Relaxed crystal structures

LiAlMo4O8 (F-43m), relaxed in r2SCAN+U:
{"group": "F-43m", "cell": {"a": 8.638}, "sites": [["Li", "4a", 0, 0, 0], ["Al", "4d", 0.75, 0.75, 0.75], ["Mo", "16e", 0.3748, 0.3748, 0.3748], ["O", "16e", 0.1331, 0.1331, 0.1331], ["O", "16e", 0.6299, 0.6299, 0.6299]]}

Na2GaMoO4 (R-3m), relaxed in r2SCAN+U:
{"group": "R-3m", "cell": {"a": 3.049, "c": 32.444}, "sites": [["Mo", "3a", 0, 0, 0], ["Ga", "3b", 0, 0, 0.5], ["Na", "6c", 0, 0, 0.2477], ["O", "6c", 0, 0, 0.3708], ["O", "6c", 0, 0, 0.1348]]}

AlVMoO4 (Imma), relaxed in r2SCAN+U:
{"group": "Imma", "cell": {"a": 5.971, "b": 6.005, "c": 8.42}, "sites": [["Al", "4e", 0, 0.25, 0.3714], ["Mo", "4a", 0, 0, 0], ["V", "4d", 0.25, 0.25, 0.75], ["O", "8h", 0, 0.0048, 0.2537], ["O", "8i", 0.2564, 0.25, 0.0048]]}

LiAl2Mo3O8 (R-3m), relaxed in r2SCAN+U:
{"group": "R-3m", "cell": {"a": 5.986, "c": 14.56}, "sites": [["Li", "3a", 0, 0, 0], ["Mo", "9d", 0.5, 0, 0.5], ["Al", "6c", 0, 0, 0.3796], ["O", "6c", 0, 0, 0.2551], ["O", "18h", 0.1704, 0.8296, 0.0839]]}

LiAlMo4O8 (F-43m), relaxed in HSE06:
{"group": "F-43m", "cell": {"a": 8.364}, "sites": [["Li", "4a", 0, 0, 0], ["Al", "4d", 0.75, 0.75, 0.75], ["Mo", "16e", 0.3881, 0.3881, 0.3881], ["O", "16e", 0.1367, 0.1367, 0.1367], ["O", "16e", 0.6331, 0.6331, 0.6331]]}

LiAlMo4O8 (P63mc), relaxed in r2SCAN+U:
{"group": "P6_3mc", "cell": {"a": 6.029, "c": 10.019}, "sites": [["Li", "2a", 0, 0, 0.56], ["Al", "2b", "1/3", "2/3", 0.9648], ["Mo", "2b", "1/3", "2/3", 0.5526], ["Mo", "6c", 0.1693, 0.8307, 0.2764], ["O", "2a", 0, 0, 0.3832], ["O", "2b", "1/3", "2/3", 0.1437], ["O", "6c", 0.5022, 0.4978, 0.4122], ["O", "6c", 0.1613, 0.8387, 0.6592]]}

LiSc4AlO8 (P63mc), no spin, relaxed in r2SCAN+U:
{"group": "P6_3mc", "cell": {"a": 6.076, "c": 9.782}, "sites": [["Li", "2a", 0, 0, 0.56], ["Al", "2b", "1/3", "2/3", 0.9662], ["Sc", "2b", "1/3", "2/3", 0.5671], ["Sc", "6c", 0.1648, 0.8352, 0.2785], ["O", "2a", 0, 0, 0.3797], ["O", "2b", "1/3", "2/3", 0.1535], ["O", "6c", 0.4992, 0.5008, 0.4114], ["O", "6c", 0.1612, 0.8388, 0.6625]]}

LiSc4AlO8 (F-43m), no spin, relaxed in r2SCAN+U:
{"group": "F-43m", "cell": {"a": 8.635}, "sites": [["Li", "4a", 0, 0, 0], ["Al", "4d", 0.75, 0.75, 0.75], ["Sc", "16e", 0.3719, 0.3719, 0.3719], ["O", "16e", 0.1365, 0.1365, 0.1365], ["O", "16e", 0.6264, 0.6264, 0.6264]]}

LiAlMo4O8 (Pmc21), relaxed in r2SCAN+U:
{"group": "Pmc2_1", "cell": {"a": 6.043, "b": 5.054, "c": 10.656}, "sites": [["Al", "2a", 0, 0.1817, 0.092], ["Li", "2b", 0.5, 0.3051, 0.8952], ["Mo", "4c", 0.2546, 0.7427, -0.0086], ["Mo", "2a", 0, 0.7329, 0.2679], ["Mo", "2b", 0.5, 0.7418, 0.7264], ["O", "2a", 0, 0.5241, 0.0919], ["O", "2a", 0, 0.9609, 0.4384], ["O", "4c", 0.2267, 0.0068, 0.1581], ["O", "2b", 0.5, 0.9483, 0.898], ["O", "2b", 0.5, 0.5149, 0.5573], ["O", "4c", 0.2567, 0.5138, 0.8264]]}
